Relaxed structures: amorphous SiO2/HfO2 with an oxide layer of 50% B and 50% Ga

Each slab has the added oxide between SiO2 below and HfO2 above. Learned potentials melted, quenched and relaxed it. DFT then relaxed only its middle, for up to 12 steps.

A slab (B4Ga4Hf24O108Si24), relaxed in r2SCAN:
164
Lattice="10.5 0 0 0 10.5 0 0 0 29" pbc="T T F"
O 3.771 7.743 5.445
O 9.585 5.311 5.548
O 9.933 0.17 5.723
O 9.465 2.635 5.671
O 1.26 6.575 5.722
O 5.697 9.625 5.725
O 1.648 9.165 5.823
O 7.476 1.032 6.086
Si 2.315 7.725 6.141
O 9.752 8.157 6.101
O 6.062 6.858 6.216
Si 5.131 8.196 6.232
Si 10.224 6.617 6.286
Si 9.016 1.282 6.439
O 4.958 1.707 6.422
Si 0.182 9.459 6.439
Si 6.038 0.501 6.548
Si 9.757 3.975 6.476
O 5.662 4.224 6.79
O 0.708 3.971 7.194
Si 4.71 3.021 7.36
O 3.136 3.356 7.388
Si 5.891 5.716 7.39
O 8.655 4.036 7.665
O 2.402 7.455 7.751
O 4.741 8.423 7.803
O 9.818 6.382 7.858
O 0.458 9.829 8.014
O 6.136 0.165 8.108
O 9.345 1.273 8.06
Si 1.774 3.389 8.259
O 4.539 5.926 8.281
O 7.151 5.95 8.379
Si 8.667 5.42 8.499
Si 3.788 7.325 8.558
O 1.317 1.88 8.69
Si 0.189 0.711 8.848
O 5.104 2.772 8.904
Si 5.641 10.399 9.631
O 2.005 4.128 9.695
O 4.008 10.196 9.851
O 9.179 5.471 10.042
O 3.508 7.65 10.102
O 10.395 7.985 10.299
O 6.342 9.067 10.256
O 10.498 0.234 10.364
Si 5.278 2.595 10.48
O 6.006 1.154 10.615
Si 3.432 9.08 10.897
Si 9.901 6.574 10.997
O 3.749 2.589 11.082
O 6.067 3.846 11.08
Si 0.312 9.328 11.123
Si 2.629 3.753 11.163
O 1.926 9.334 11.421
O 5.943 6.807 11.671
Si 6.019 8.393 11.716
O 3.329 5.109 11.814
O 0.679 5.993 11.783
Ga 5.213 5.213 11.856
O 8.797 7.004 12.098
O 4.504 8.95 12.137
O 1.566 3.384 12.32
O 9.897 9.359 12.464
O 7.166 8.904 12.752
Si 8.694 8.371 12.956
Hf 1.731 5.699 13.389
O 5.257 4.61 13.672
O 9.764 1.889 13.836
Ga 0.92 2.553 13.812
O 7.351 5.657 14.334
O 0.548 4.374 14.449
O 3.613 6.251 14.372
O 1.153 7.173 14.45
O 8.914 8.091 14.531
O 7.516 2.03 14.554
B 8.802 2.461 14.589
B 6.187 5.144 14.57
B 4.223 4.987 14.737
O 2.151 1.688 14.874
O 4.925 2.086 14.986
O 3.239 4.03 15.074
B 9.912 4.582 15.201
O 9.058 3.554 15.435
Si 3.455 2.434 15.526
Ga 7.867 6.855 15.643
Hf 4.253 7.795 15.596
Si 6.37 1.7 15.655
O 5.343 5.265 15.707
Ga 10.492 7.896 15.71
O 9.649 5.806 15.752
O 6.36 0.103 15.851
O 6.197 7.897 15.853
O 3.417 9.478 15.874
O 0.594 9.522 16.268
Hf 2.08 0.003 16.957
O 6.582 2.56 17.02
O 8.682 7.973 16.989
O 3.318 1.888 17.082
Hf 7.094 9.361 17.141
O 7.488 5.665 17.255
O 0.766 6.914 17.438
O 3.867 6.959 17.369
O 0.664 4.33 17.592
O 8.18 0.523 17.713
O 0.39 1.306 17.688
O 3.937 4.335 17.721
Hf 5.653 5.441 17.946
Hf 9.409 5.58 17.896
Hf 2.285 5.446 18.054
Si 9.64 0.498 18.376
O 5.574 9.223 18.364
O 2.379 9.272 18.558
O 9.04 3.849 18.839
Hf 7.341 2.532 18.918
O 9.967 9.589 18.989
Hf 3.977 2.718 19.075
Hf 0.605 2.897 19.106
Hf 0.628 8.06 19.129
Hf 4.118 8.205 19.146
O 5.988 3.992 19.206
O 5.658 1.506 19.532
O 2.308 1.581 19.534
O 2.259 4.081 19.512
O 5.461 6.691 19.471
O 9.635 6.673 19.522
O 9.345 1.543 19.607
O 2.353 6.824 19.572
O 0.543 2.713 21.212
O 4.049 2.712 21.206
O 7.547 2.713 21.209
O 0.548 7.964 21.222
O 4.05 7.965 21.222
O 7.551 7.967 21.223
O 0.547 0.186 21.409
O 4.048 0.185 21.408
O 7.548 0.186 21.416
O 0.549 5.438 21.41
O 4.049 5.438 21.405
O 7.548 5.441 21.41
Hf 2.298 1.302 21.692
Hf 5.797 1.301 21.694
Hf 9.297 1.304 21.698
Hf 2.299 6.555 21.703
Hf 5.798 6.556 21.702
Hf 9.299 6.556 21.704
Hf 0.547 3.966 22.796
Hf 4.048 3.965 22.79
Hf 7.546 3.965 22.794
Hf 0.548 9.22 22.805
Hf 4.047 9.219 22.805
Hf 7.548 9.218 22.808
O 2.299 2.674 23.161
O 5.796 2.671 23.163
O 9.294 2.673 23.169
O 2.299 5.114 23.223
O 5.795 5.112 23.223
O 9.297 5.114 23.224
O 2.298 7.926 23.176
O 5.799 7.923 23.178
O 9.301 7.925 23.179
O 2.297 10.369 23.226
O 5.794 10.367 23.23
O 9.299 10.368 23.23

A slab (B4Ga4Hf24O108Si24), relaxed in r2SCAN:
164
Lattice="10.5 0 0 0 10.5 0 0 0 29" pbc="T T F"
O 0.125 0.099 5.422
O 0.422 7.996 5.479
O 2.744 9.601 5.629
O 8.546 9.056 5.726
O 8.246 1.367 5.846
Si 1.164 9.407 5.888
O 7.656 3.997 6.031
O 8.871 6.288 5.989
Si 9.131 0.048 6.129
Si 9.46 7.758 6.209
O 4.395 0.877 6.579
O 6.388 6.367 6.566
O 4.925 8.612 6.644
Si 7.792 2.586 6.836
Si 7.702 5.45 6.765
Si 3.871 9.848 6.814
O 3.899 6.18 7.286
Si 5.206 7.167 7.327
O 3.931 3.467 7.39
O 6.352 2.299 7.49
O 1.158 9.436 7.499
Si 4.771 2.083 7.622
O 9.624 7.905 7.845
O 9.299 10.493 7.758
O 8.867 2.793 8.047
Si 3.706 4.853 8.222
Si 10.282 9.322 8.306
O 7.91 5.144 8.371
O 3.472 9.816 8.402
O 2.251 5.004 8.921
O 5.641 7.363 8.892
O 4.45 1.598 9.135
Si 8.786 3.986 9.158
O 4.946 4.842 9.271
O 10.22 4.575 9.626
Si 4.031 0.155 9.69
O 10.435 9.386 9.923
Si 5.257 6.252 10.005
Si 1.223 4.881 10.16
O 7.951 3.399 10.413
O 7.965 10.055 10.413
O 5.322 10.053 10.476
O 2.874 0.302 10.812
O 3.87 6.549 10.764
O 1.287 6.345 10.96
O 1.768 3.704 11.096
O 6.411 6.116 11.076
Si 9.335 9.534 11.11
Si 6.662 10.327 11.351
Si 2.615 6.959 11.645
O 6.779 1.404 11.842
Si 7.486 2.879 11.874
O 9.086 8.166 11.948
O 2.934 8.491 11.954
O 9.673 0.134 12.264
Si 2.92 10.075 12.263
O 6.734 9.164 12.506
O 6.512 3.98 12.566
Si 6.366 5.587 12.609
O 8.782 2.946 12.826
Ga 1.896 3.181 12.778
Si 7.897 8.116 13.09
O 1.564 10.228 13.051
O 4.088 0.236 13.195
O 2.634 6.285 13.204
O 7.496 6.53 13.245
O 3.457 2.566 13.322
O 4.921 5.806 13.296
O 0.516 2.013 13.418
Si 0.19 0.369 13.498
O 0.513 4.388 13.537
B 4.093 1.49 13.836
B 3.924 6.506 13.844
Si 9.914 3.193 13.919
Ga 1.253 5.78 14.575
O 8.267 8.593 14.556
O 3.958 7.472 14.767
O 10.361 0.1 15.01
O 4.798 1.571 15.034
O 10.477 6.826 15.173
O 9.441 3.154 15.403
O 2.425 4.881 15.547
B 5.134 7.742 15.467
O 6.087 6.845 15.663
O 5.494 9.026 15.863
O 2.715 10.104 15.858
O 1.809 2.388 16.066
Ga 4.427 10.472 16.054
Hf 7.559 8.095 16.352
Hf 1.192 0.602 16.528
B 0.078 7.228 16.488
O 6.592 4.428 16.58
Si 2.183 3.815 16.745
Hf 5.553 2.826 16.782
O 7.19 1.706 17.023
Ga 8.851 2.462 16.996
O 1.247 7.488 17.091
O 9.359 7.346 17.176
O 3.686 3.693 17.417
O 7.803 9.703 17.355
O 9.941 1.106 17.594
O 4.798 0.884 17.67
O 1.144 4.226 17.887
O 8.836 3.915 18.142
O 3.837 7.508 18.151
O 6.987 7.198 18.296
Hf 7.047 5.03 18.449
O 1.818 0.459 18.462
Hf 7.07 0.304 18.741
O 5.848 3.308 18.778
Hf 1.901 7.519 18.989
Hf 3.658 0.397 19.328
Hf 9.185 7.632 19.329
O 0.258 8.929 19.312
Hf 10.315 4.288 19.446
O 0.317 6.293 19.445
O 5.487 9.698 19.446
Hf 10.321 0.667 19.55
Hf 4.06 4.149 19.451
Hf 5.171 7.655 19.466
O 8.296 1.564 19.692
O 5.504 5.624 19.659
O 3.312 2.286 19.92
O 0.439 2.445 19.933
O 2.842 5.725 19.887
O 8.417 5.684 19.898
O 8.168 9.314 19.923
O 2.94 9.094 19.96
O 4.246 0.486 21.522
O 9.498 0.487 21.534
O 4.246 3.993 21.527
O 9.497 3.989 21.535
O 4.245 7.485 21.524
O 9.498 7.484 21.534
O 1.719 0.486 21.72
O 6.97 0.487 21.724
O 1.716 3.989 21.715
O 6.971 3.988 21.724
O 1.716 7.483 21.72
O 6.97 7.487 21.727
Hf 2.835 2.238 22.002
Hf 8.088 2.237 22.015
Hf 2.836 5.737 22.007
Hf 8.088 5.739 22.018
Hf 2.834 9.235 22.004
Hf 8.086 9.237 22.016
Hf 0.253 0.485 23.115
Hf 5.496 0.486 23.109
Hf 0.254 3.986 23.116
Hf 5.5 3.987 23.112
Hf 0.251 7.484 23.118
Hf 5.495 7.486 23.113
O 1.401 2.239 23.531
O 4.203 2.238 23.476
O 6.644 2.237 23.536
O 9.458 2.237 23.489
O 1.4 5.732 23.538
O 4.202 5.746 23.485
O 6.644 5.735 23.54
O 9.455 5.743 23.495
O 1.401 9.234 23.537
O 4.203 9.238 23.477
O 6.645 9.237 23.54
O 9.459 9.238 23.488

A slab (B4Ga4Hf24O108Si24), relaxed in r2SCAN:
164
Lattice="10.5 0 0 0 10.5 0 0 0 29" pbc="T T F"
O 7.008 1.477 5.455
O 7.602 4.289 5.488
O 7.91 9.407 5.54
O 3.692 1.853 5.655
O 8.846 6.849 5.713
O 3.615 4.779 5.756
O 2.352 7.379 5.831
O 5.194 10.15 5.859
O 0.074 8.82 6.064
Si 6.789 10.482 6.099
Si 7.038 2.917 6.225
O 2.514 9.981 6.157
Si 9.007 8.393 6.266
Si 3.836 0.393 6.409
Si 3.943 3.288 6.41
Si 7.943 5.652 6.36
Si 2.973 6.073 6.578
Si 1.629 8.667 6.551
O 6.534 6.389 6.673
O 5.534 3.272 6.766
O 1.665 5.462 7.329
O 8.116 2.613 7.391
O 2.869 3.189 7.639
O 4.109 6.675 7.584
O 8.678 5.124 7.724
O 6.96 10.434 7.72
O 0.127 3.354 7.943
O 8.649 8.45 7.864
O 3.984 0.674 8.015
Si 5.672 6.67 8.004
Si 1.584 4.051 8.107
Si 9.042 3.619 8.239
O 1.655 8.47 8.178
Si 7.398 9.168 8.64
O 6.181 8.06 8.7
O 5.913 5.393 8.972
Si 3.734 0.405 9.624
O 2.168 0.045 9.7
O 1.741 4.243 9.728
Si 1.402 9.114 9.666
O 8.84 3.469 9.83
O 7.72 9.506 10.128
O 4.173 1.734 10.399
O 3.927 6.074 10.379
O 0.029 9.514 10.436
Si 5.39 5.433 10.484
O 2.02 7.895 10.487
O 4.401 9.737 10.596
O 5.365 3.915 10.933
Si 9.185 3.91 11.33
Si 1.73 4.223 11.348
Si 2.873 6.857 11.304
O 6.3 6.291 11.49
Si 4.42 2.792 11.58
O 8.735 5.42 11.622
O 7.122 0.882 11.664
Si 7.451 9.804 11.67
O 0.234 3.69 11.799
O 1.905 5.729 11.932
O 2.947 3.341 11.966
Si 4.566 9.197 12.148
Si 10.364 9.85 12.063
O 3.773 7.749 12.329
O 6.165 9.075 12.333
O 8.367 2.952 12.378
O 8.815 9.455 12.421
O 10.414 0.903 12.513
Si 7.473 5.919 12.539
Si 7.012 2.027 12.776
O 5.415 2.348 12.81
O 0.912 8.944 12.862
O 7.903 7.245 13.328
O 3.856 9.918 13.442
O 7.032 4.825 13.619
Ga 2.357 8.796 13.907
Hf 9.956 2.185 13.975
O 7.609 1.577 14.211
O 1.298 2.635 14.331
B 7.911 7.64 14.618
O 2.478 7.16 14.715
O 7.619 8.914 14.962
O 9.504 3.962 15.214
O 3.293 1.837 15.316
Ga 7.848 4.798 15.253
B 2.039 2.294 15.414
O 9.767 0.973 15.549
O 2.127 9.72 15.522
O 8.184 6.687 15.604
Hf 7.727 0.17 15.687
Ga 3.775 0.178 15.761
O 1.734 5.177 15.777
B 2.16 6.461 15.805
O 5.73 0.403 16.215
O 9.973 8.094 16.25
O 6.632 4.22 16.401
O 1.356 2.436 16.671
Ga 1.115 8.648 16.684
B 9.014 7.237 16.806
Hf 0.314 4.39 16.869
O 2.098 7.107 17.113
O 8.602 0.107 17.488
O 9.58 5.957 17.459
O 3.622 10.332 17.634
Hf 10.47 1.132 17.656
O 4.525 6.006 17.716
O 9.59 2.937 17.845
O 8.085 7.76 17.825
O 4.153 2.77 17.878
Hf 5.535 4.31 17.954
Hf 5.318 0.903 18.229
O 0.873 9.742 18.151
O 6.628 2.385 18.57
O 1.694 4.603 18.553
Hf 3.058 6.282 18.905
O 6.348 9.955 19.08
O 1.435 1.439 19.181
O 7.069 4.881 19.167
Hf 8.235 9.684 19.234
Hf 2.743 2.989 19.266
Hf 8.498 6.309 19.263
Hf 2.562 10.069 19.312
Hf 8.3 3.035 19.379
O 3.313 8.179 19.592
O 9.17 1.076 19.726
O 3.989 1.077 19.841
O 4.031 4.606 19.821
O 9.501 4.655 19.871
O 9.321 8.095 19.921
O 2.834 2.89 21.454
O 8.083 2.879 21.455
O 2.833 6.398 21.458
O 8.083 6.382 21.459
O 2.833 9.896 21.461
O 8.083 9.879 21.46
O 0.112 2.886 21.656
O 5.362 2.887 21.65
O 0.111 6.391 21.658
O 5.362 6.39 21.652
O 0.113 9.889 21.657
O 5.363 9.887 21.654
Hf 4.247 1.137 21.939
Hf 9.498 1.136 21.942
Hf 4.251 4.638 21.936
Hf 9.5 4.636 21.941
Hf 4.246 8.139 21.943
Hf 9.496 8.139 21.945
Hf 1.588 2.889 23.043
Hf 6.835 2.882 23.04
Hf 1.585 6.392 23.045
Hf 6.834 6.382 23.043
Hf 1.583 9.892 23.048
Hf 6.832 9.882 23.045
O 2.881 1.145 23.416
O 8.127 1.13 23.413
O 2.884 4.642 23.409
O 8.132 4.626 23.413
O 2.879 8.143 23.418
O 8.127 8.127 23.419
O 0.438 1.141 23.473
O 5.686 1.135 23.467
O 0.443 4.641 23.467
O 5.69 4.635 23.464
O 0.436 8.144 23.474
O 5.685 8.135 23.471

A slab (B4Ga4Hf24O108Si24), relaxed in r2SCAN:
164
Lattice="10.5 0 0 0 10.5 0 0 0 29" pbc="T T F"
O 0.666 5.363 5.381
O 9.705 2.914 5.463
O 4.953 0.424 5.822
O 2.442 7.147 5.75
O 10.183 0.298 5.89
O 7.594 1.298 5.901
O 0.193 8.203 5.987
O 2.316 9.972 5.988
Si 9.18 1.547 6.239
Si 10.303 4.247 6.196
O 4.221 5.457 6.229
Si 0.956 6.766 6.204
O 5.508 2.968 6.357
O 4.506 8.368 6.449
Si 6.073 1.426 6.503
O 6.653 5.391 6.494
Si 0.749 9.684 6.453
Si 3.874 9.891 6.524
O 9.153 5.271 6.655
Si 3.725 6.947 6.686
Si 5.353 4.503 6.874
O 0.578 3.699 7.518
Si 7.882 5.614 7.5
O 9.308 1.839 7.838
O 0.909 6.389 7.803
O 6.154 0.969 8.069
O 0.769 9.697 8.086
O 3.804 10.355 8.088
O 7.91 7.113 8.15
O 3.369 6.848 8.283
O 5.13 4.514 8.495
Si 10.492 2.656 8.613
O 7.689 4.542 8.721
Si 4.909 0.551 9.038
O 1.204 1.643 8.991
Si 2.011 6.292 8.989
Si 1.271 0.094 9.285
Si 6.322 4.804 9.575
O 4.364 1.931 9.689
O 2.2 4.813 9.673
Si 7.741 7.24 9.783
O 9.866 3.216 9.974
O 6.373 6.338 10.084
O 1.621 7.31 10.194
O 5.279 10.067 10.251
O 9.004 6.394 10.385
O 7.731 8.702 10.394
O 6.188 3.729 10.736
O 1.436 10.061 10.709
Si 4.999 2.678 11.018
Si 2.401 4.303 11.24
Si 10.073 3.328 11.603
O 3.756 3.532 11.576
O 1.194 3.354 11.714
Si 1.533 7.005 11.781
O 5.735 1.561 11.912
Si 5.255 10.492 11.855
Si 9.165 6.234 12.002
O 2.341 5.664 12.094
O 9.35 4.628 12.217
O 3.737 0.154 12.302
O 9.558 2.001 12.344
Ga 7.831 8.831 12.251
O 0.071 6.975 12.367
Ga 2.116 10.062 12.448
O 8.026 7.064 12.748
O 2.339 8.157 12.668
O 6.178 9.526 12.749
O 9.259 9.912 12.67
Si 9.862 0.73 13.304
O 1.025 0.632 13.469
O 4.031 6.319 13.971
Si 3.111 7.635 14.145
O 3.908 8.966 14.505
O 7.009 1.856 14.686
O 9.271 1.03 14.845
O 3.555 2.132 14.771
B 7.782 0.799 14.883
O 0.698 3.33 14.912
Ga 1.815 1.844 14.967
O 5.632 4.379 14.982
O 1.913 7.211 15.111
O 7.506 9.996 15.091
Si 5.091 5.864 15.162
O 6.084 7.126 15.191
Hf 5.731 9.07 15.387
Hf 5.266 2.485 15.601
B 10.47 3.75 15.985
O 9.656 4.838 16.041
O 1.28 0.608 16.219
O 5.535 0.566 16.369
O 4.204 5.809 16.614
Ga 9.995 1.134 16.795
B 8.61 5.209 16.933
Hf 2.316 6.828 17.016
O 0.119 2.922 17.15
O 8.324 6.496 17.228
O 3.333 8.602 17.192
O 5.931 8.681 17.335
O 4.717 3.143 17.535
O 7.863 4.197 17.499
O 8.279 1.416 17.615
O 0.939 8.04 17.828
Hf 6.657 0.023 17.984
O 8.432 9.302 17.96
Hf 2.184 10.134 17.999
O 1.227 5.317 18.192
O 10.496 0.047 18.27
O 4.269 0.098 18.557
Hf 4.681 5.102 18.608
B 9.606 9.58 18.603
O 2.245 1.654 18.689
Hf 1.11 3.376 18.938
O 3.322 6.615 18.932
Hf 7.81 7.451 18.932
Hf 7.84 2.953 19.01
O 5.932 6.63 19.004
Hf 4.531 8.357 18.977
Hf 4.311 2.029 19.211
O 6.324 1.505 19.281
Hf 0.617 6.965 19.464
O 9.735 3.512 19.645
O 3.081 3.908 19.589
O 6.094 3.982 19.649
O 9.356 6.306 19.591
O 9.825 8.808 19.698
O 2.625 9.124 19.699
O 6.358 9.166 19.667
O 0.982 2.622 21.293
O 4.485 2.62 21.288
O 7.984 2.624 21.288
O 0.991 7.873 21.275
O 4.485 7.871 21.286
O 7.984 7.873 21.279
O 0.991 5.147 21.477
O 4.488 5.147 21.478
O 7.988 5.151 21.476
O 0.989 10.402 21.472
O 4.49 10.398 21.485
O 7.987 10.401 21.479
Hf 2.739 4.032 21.772
Hf 6.238 4.034 21.767
Hf 9.737 4.035 21.773
Hf 2.737 9.284 21.764
Hf 6.238 9.285 21.769
Hf 9.738 9.288 21.758
Hf 0.987 1.367 22.873
Hf 4.489 1.37 22.874
Hf 7.988 1.372 22.872
Hf 0.991 6.624 22.861
Hf 4.489 6.618 22.869
Hf 7.989 6.623 22.864
O 2.737 2.664 23.248
O 6.236 2.664 23.243
O 9.731 2.668 23.25
O 2.732 7.916 23.239
O 6.241 7.913 23.241
O 9.739 7.919 23.229
O 2.734 0.222 23.293
O 6.241 0.222 23.3
O 9.74 0.224 23.289
O 2.74 5.474 23.294
O 6.239 5.472 23.292
O 9.74 5.479 23.291

A slab (B4Ga4Hf24O108Si24), relaxed in r2SCAN:
164
Lattice="10.5 0 0 0 10.5 0 0 0 29" pbc="T T F"
O 6.724 8.22 5.243
O 9.567 7.525 5.264
O 1.742 6.793 5.72
O 4.538 7.1 5.764
Si 8.147 7.855 6.032
Si 0.199 6.823 6.242
Si 5.357 8.448 6.181
O 7.968 3.675 6.412
O 10.166 5.298 6.492
Si 3.17 6.574 6.492
O 4.016 9.436 6.523
O 6.979 1.038 6.705
O 5.403 3.307 6.693
O 3.407 5.007 6.744
O 8.493 9.266 6.814
O 7.877 6.436 6.877
Si 6.842 2.643 7.04
Si 8.683 5.002 7.098
O 6.141 8.973 7.538
Si 7.304 10.127 7.526
O 0.11 7.643 7.644
Si 4.506 4.257 7.659
O 3.148 7.397 7.897
Si 3.329 9.028 7.971
O 1.824 9.548 8.221
O 5.345 5.358 8.573
O 6.963 2.756 8.65
O 3.683 3.305 8.67
O 8.854 4.557 8.671
Si 0.592 8.653 8.808
O 7.638 0.006 9.052
O 9.391 1.949 9.298
O 4.172 9.455 9.287
O 10.077 9.801 9.291
Si 8.344 3.214 9.435
Si 9.024 0.409 9.754
O 0.994 7.799 10.116
Si 5.264 5.723 10.156
Si 3.569 3.263 10.316
O 4.422 7.09 10.514
Si 4.872 8.667 10.531
O 6.789 6 10.621
O 6.503 8.582 10.704
O 2.073 3.702 10.772
O 8.989 7.551 10.794
O 3.9 1.795 10.931
O 4.568 4.442 10.86
O 8.156 3.509 11.032
O 0.136 5.537 11.134
Si 0.006 7.146 11.215
Si 7.444 7.36 11.249
O 8.69 0.37 11.321
O 4.316 9.616 11.709
Si 1.011 4.337 11.801
Si 4.502 0.715 12.005
O 6.097 1.009 12.017
O 10.469 3.145 12.214
Si 7.59 0.62 12.5
Si 8.875 3.214 12.456
O 0.452 7.731 12.668
O 7.481 7.191 12.847
O 1.629 5.017 13.118
O 8.217 1.967 13.215
O 6.226 4.305 13.196
O 3.698 0.814 13.404
O 7.548 9.863 13.462
O 8.779 4.431 13.65
O 3.913 3.751 13.815
B 5.042 4.477 13.789
Ga 7.205 5.715 13.768
Si 0.847 8.297 14.118
O 1.56 9.754 14.078
O 4.866 5.742 14.494
Si 3.018 10.423 14.56
Hf 2.759 5.164 14.666
O 1.938 7.324 14.931
Ga 8.557 9.513 14.89
B 9.301 4.375 14.956
O 9.988 8.216 15.042
O 3.869 9.054 14.967
O 9.47 0.475 15.36
O 9.962 5.463 15.426
O 7.419 6.159 15.558
O 6.49 1.693 15.841
O 9.262 3.299 15.826
O 2.935 0.842 15.876
Ga 8.285 1.613 15.986
O 1.862 4.1 15.997
Si 3.061 8.084 16.003
O 5.84 3.925 16.131
O 7.597 8.617 16.191
B 5.724 2.612 16.465
Hf 5.635 5.845 16.492
O 3.767 6.715 16.488
Hf 9.056 7.056 16.628
Hf 0.3 4.309 17.102
O 2.478 8.993 17.183
O 4.845 2.267 17.525
O 0.634 6.211 17.647
O 8.044 0.632 17.711
O 5.085 9.982 17.676
Hf 3.338 0.397 17.757
O 8.643 5.329 17.801
Hf 6.858 9.344 17.969
O 1.129 0.652 18.149
O 6.118 7.321 18.149
O 9.242 8.479 18.082
O 4.922 4.933 18.232
Ga 0.082 9.589 18.634
O 1.315 3.877 18.779
O 9.534 2.792 19.189
Hf 4.753 3.22 19.292
O 3.128 1.986 19.359
O 1.127 8.264 19.433
O 6.808 2.823 19.528
Hf 8.376 4.503 19.516
Hf 1.45 6.02 19.482
O 3.222 7.469 19.527
Hf 8.132 1.248 19.578
Hf 1.084 1.971 19.616
Hf 4.968 6.438 19.575
B 2.463 8.627 19.564
O 2.946 9.864 19.821
O 6.929 10.164 19.928
O 10.034 0.257 20.04
O 3.317 5.002 20.089
O 6.604 5.314 20.138
O 10.132 5.329 20.13
O 1.393 1.234 21.709
O 4.905 1.236 21.706
O 8.398 1.241 21.706
O 1.402 6.484 21.701
O 4.897 6.486 21.703
O 8.397 6.489 21.701
O 1.399 3.954 21.897
O 4.898 3.957 21.893
O 8.398 3.962 21.901
O 1.396 9.207 21.898
O 4.898 9.208 21.903
O 8.397 9.212 21.897
Hf 3.148 5.072 22.184
Hf 6.647 5.075 22.184
Hf 10.149 5.073 22.184
Hf 3.147 10.321 22.189
Hf 6.648 10.327 22.191
Hf 10.147 10.326 22.19
Hf 1.397 2.487 23.292
Hf 4.899 2.489 23.288
Hf 8.398 2.488 23.293
Hf 1.397 7.734 23.287
Hf 4.897 7.736 23.29
Hf 8.396 7.739 23.286
O 3.15 1.192 23.658
O 6.652 1.194 23.666
O 10.145 1.193 23.667
O 3.149 3.634 23.714
O 6.645 3.637 23.713
O 10.149 3.636 23.715
O 3.148 6.44 23.659
O 6.647 6.443 23.658
O 10.15 6.442 23.655
O 3.144 8.883 23.717
O 6.648 8.885 23.716
O 10.146 8.884 23.714

A slab (B4Ga4Hf24O108Si24), relaxed in r2SCAN:
164
Lattice="10.5 0 0 0 10.5 0 0 0 29" pbc="T T F"
O 8.241 4.316 5.364
O 5.349 4.508 5.496
O 0.232 5.026 5.483
O 10.277 2.437 5.885
O 2.716 5.594 5.897
O 0.695 7.567 5.953
Si 9.689 3.949 6.069
O 0.072 10.287 6.132
Si 6.854 4.629 6.178
O 8.18 1.117 6.325
Si 1.188 6.043 6.301
O 2.595 9.152 6.312
Si 3.985 4.705 6.422
O 5.634 1.477 6.545
Si 0.996 9.025 6.62
Si 9.772 1.103 6.684
O 3.477 3.138 6.66
O 6.851 6.189 6.688
O 5.046 8.304 7.125
Si 7.044 1.832 7.24
O 6.988 3.467 7.33
Si 4.295 1.884 7.357
Si 3.743 9.258 7.461
Si 5.669 6.847 7.628
O 3.729 0.395 7.675
O 9.613 4.097 7.696
O 4.532 5.652 7.672
O 0.929 5.877 7.912
O 0.747 9.041 8.231
O 9.845 1.242 8.335
O 7.288 1.22 8.736
O 4.702 2.615 8.742
Si 10.188 5.199 8.735
O 3.22 8.6 8.854
O 8.946 6.193 9.019
O 6.398 7.083 9.053
Si 8.717 1.314 9.533
Si 1.722 8.473 9.462
O 2.91 4.441 9.629
Si 7.787 6.91 9.869
Si 4.146 3.455 10.013
O 0.386 4.76 10.118
O 1.738 6.98 10.127
O 8.374 8.361 10.174
O 9.172 2.559 10.519
Si 1.866 5.378 10.464
O 8.533 0.215 10.686
O 5.253 4.346 10.743
O 1.395 9.498 10.659
O 3.662 2.199 10.974
O 7.525 6.256 11.305
Si 8.377 9.314 11.461
O 0.427 1.067 11.945
Ga 6.329 5.129 11.913
Si 9.807 2.248 12.014
O 2.233 5.172 12.023
Si 0.65 9.957 12.004
O 6.101 1.587 12.071
Si 4.485 1.692 12.245
O 9.779 9.153 12.282
O 7.125 9.126 12.468
O 10.373 3.535 12.78
O 3.931 0.321 12.91
O 7.163 3.933 12.931
O 8.606 1.694 12.996
Si 7.151 2.342 13.078
O 4.283 2.896 13.338
Ga 1.124 4.653 13.318
O 1.615 9.585 13.259
O 5.646 6.489 13.5
Ga 6.723 8.142 13.905
Si 2.759 10.455 13.975
O 1.106 6.251 14.265
O 2.121 1.364 14.44
B 4.829 5.97 14.44
O 6.521 2.205 14.614
O 8.305 7.524 14.643
Si 5.125 3 14.694
O 1.744 3.643 14.957
O 4.973 4.659 14.962
O 3.717 6.479 15.09
B 1.413 2.243 15.164
O 3.342 9.568 15.21
B 0.463 6.779 15.291
O 5.97 8.673 15.497
Ga 2.718 7.947 15.81
O 4.259 2.521 15.938
Si 8.43 6.621 15.912
O 0.805 8.003 15.867
O 7.367 5.404 15.975
O 9.978 6.011 15.967
O 0.507 1.893 16.083
Hf 3.083 4.621 16.12
B 7.506 4.353 16.834
Hf 5.156 9.396 17.081
O 2.049 5.908 17.209
O 6.5 3.575 17.297
O 8.525 7.374 17.411
O 3.621 8.015 17.433
O 6.305 0.59 17.459
O 8.979 0.299 17.617
O 8.691 4.207 17.551
O 3.818 0.441 17.663
O 3.638 3.813 17.834
Hf 10.05 9.014 17.786
Hf 4.977 2.149 17.907
O 0.707 3.759 17.95
Hf 10.452 1.808 18.001
O 0.964 10.364 18.125
Hf 10.46 5.586 18.169
O 0.652 7.627 18.602
O 6.365 8.859 18.722
Hf 7.56 0.382 19.05
Hf 2.635 7.118 19.137
Hf 2.614 0.325 19.242
O 6.511 5.593 19.183
Hf 2.307 3.843 19.328
Hf 7.518 3.853 19.286
Hf 7.476 7.259 19.291
O 6.43 2.137 19.45
O 1.325 1.952 19.457
O 8.972 2.093 19.532
O 8.922 9.046 19.556
O 3.806 2.047 19.684
O 1.228 5.512 19.702
O 3.722 5.573 19.742
O 9.02 5.625 19.672
O 3.398 9.014 19.758
O 2.56 0.305 21.342
O 7.81 0.307 21.345
O 2.562 3.811 21.343
O 7.811 3.805 21.344
O 2.56 7.306 21.343
O 7.81 7.309 21.343
O 5.09 0.307 21.54
O 10.337 0.305 21.54
O 5.089 3.806 21.541
O 10.341 3.806 21.54
O 5.089 7.308 21.539
O 10.339 7.302 21.54
Hf 3.978 2.056 21.824
Hf 9.226 2.056 21.826
Hf 3.975 5.557 21.827
Hf 9.226 5.554 21.827
Hf 3.975 9.057 21.826
Hf 9.225 9.053 21.826
Hf 1.312 0.304 22.927
Hf 6.564 0.306 22.931
Hf 1.313 3.805 22.93
Hf 6.563 3.806 22.93
Hf 1.313 7.303 22.93
Hf 6.562 7.307 22.929
O 2.61 2.058 23.295
O 7.86 2.059 23.302
O 2.609 5.559 23.302
O 7.857 5.557 23.298
O 2.61 9.056 23.3
O 7.861 9.056 23.302
O 0.168 2.056 23.353
O 5.418 2.056 23.355
O 0.166 5.554 23.356
O 5.416 5.558 23.354
O 0.169 9.054 23.35
O 5.418 9.059 23.353
